Relaxed structures: Y6MoO12

In Y6MoO12, one O atom in 36 (next to 4 Y) was replaced by P, S or Se. All runs used one cell of 57 atoms, in which the atoms and the lattice relaxed.

Y6MoO12 (R-3), relaxed in r2SCAN:
{"group": "R-3", "cell": {"a": 9.75, "c": 9.327}, "sites": [["Mo", "3a", 0, 0, 0], ["O", "18f", 0.032, 0.2235, 0.4003], ["O", "18f", 0.0381, 0.1828, 0.888], ["Y", "18f", 0.0424, 0.255, 0.6439]]}

S substituting for O (next to 4 Y) in Y6MoO12 (R-3), 1 in 36, relaxed in r2SCAN:
57
Lattice="0.0469 -0.001 9.3467 9.886 0.0987 0.049 -4.8576 8.4354 -0.0255" pbc="T T T"
Y -0.826 3.476 0.185
Y 2.385 6.07 0.198
Y -1.365 7.439 0.237
O 1.265 4.07 0.583
O -2.021 5.373 0.617
O 0.871 7.584 0.64
O 1.621 0.271 1.08
O 8.811 1.346 1.067
O 4.541 6.959 1.061
O 6.081 1.668 2.089
O 3.405 2.617 2.061
O 5.539 4.459 2.139
O -0.781 3.733 2.462
O 2.146 5.941 2.462
O -1.162 7.215 2.5
Y 1.445 3.91 2.826
Y -2.281 5.268 2.89
Y 0.919 7.845 2.905
Mo 4.976 2.875 3.157
Y 2.331 0.352 3.297
Y 8.428 1.841 3.286
Y 4.168 6.353 3.291
O 0.904 1.96 3.682
O -3.634 6.86 3.714
O 2.916 8.214 3.735
O 4.461 1.316 4.141
O 6.627 3.176 4.199
O 3.958 4.058 4.242
O 1.12 4.504 5.125
O -1.595 5.355 5.207
O 0.508 7.228 5.184
O 2.19 0.316 5.565
O 4.185 6.576 5.57
S 8.874 1.431 5.912
Y 1.208 2.321 5.9
Y -3.538 6.772 5.967
Y 2.495 7.854 6.082
Mo -0.029 5.617 6.215
Y 4.169 0.639 6.475
Y 7.176 3.276 6.501
Y 3.627 4.683 6.519
O 6.202 1.251 6.891
O 3.088 2.598 6.905
O 5.817 4.896 6.924
O 1.754 5.969 7.239
O -0.442 4.164 7.296
O -0.91 6.876 7.334
O -3.746 7.252 8.24
O 0.666 1.552 8.363
O 3.443 8.154 8.385
O 7.046 3.19 8.75
O 4.202 0.95 8.768
O 3.801 4.484 8.781
Y 6.451 1.107 9.173
Y 2.742 2.514 9.176
Y 5.865 5.124 9.224
Mo 0.058 0.027 9.301

Se substituting for O (next to 4 Y) in Y6MoO12 (R-3), 1 in 36, relaxed in r2SCAN:
57
Lattice="0.0613 -0.0178 9.3818 9.9183 0.1373 0.0641 -4.8403 8.4253 -0.0481" pbc="T T T"
Mo 0.008 0.015 0.003
Y -0.815 3.447 0.159
Y 2.427 6.108 0.181
Y -1.319 7.427 0.231
O 1.273 4.101 0.556
O -2.009 5.367 0.603
O 0.901 7.607 0.643
O 1.622 0.194 1.121
O 8.804 1.364 1.102
O 4.597 6.966 1.088
O 3.459 2.68 2.039
O 6.115 1.689 2.107
O 5.58 4.488 2.164
O -0.782 3.711 2.44
O 2.192 5.957 2.454
O -1.118 7.18 2.503
Y 1.428 3.947 2.778
Y -2.277 5.245 2.884
Y 0.954 7.858 2.912
Mo 4.989 2.889 3.154
Y 2.34 0.309 3.305
Y 8.44 1.865 3.302
Y 4.206 6.355 3.299
O 0.966 1.979 3.642
O -3.628 6.844 3.719
O 2.946 8.231 3.759
O 4.485 1.33 4.131
O 6.687 3.183 4.217
O 4.004 4.048 4.282
O 1.112 4.547 5.077
O -1.588 5.361 5.216
O 0.522 7.252 5.205
O 2.244 0.319 5.559
O 4.21 6.573 5.57
Y 1.335 2.384 5.795
Y -3.569 6.809 5.976
Se 9.025 1.396 6.06
Y 2.501 7.818 6.1
Mo -0.035 5.608 6.215
Y 4.199 0.627 6.508
Y 7.174 3.283 6.51
Y 3.7 4.702 6.563
O 6.23 1.265 6.914
O 3.131 2.612 6.928
O 5.884 4.945 6.956
O 1.817 5.957 7.243
O -0.384 4.179 7.317
O -0.875 6.877 7.352
O -3.755 7.242 8.244
O 0.688 1.545 8.518
O 3.478 8.134 8.461
O 4.222 0.946 8.806
O 7.093 3.202 8.773
O 3.863 4.493 8.819
Y 6.491 1.118 9.218
Y 2.785 2.537 9.189
Y 5.928 5.145 9.266
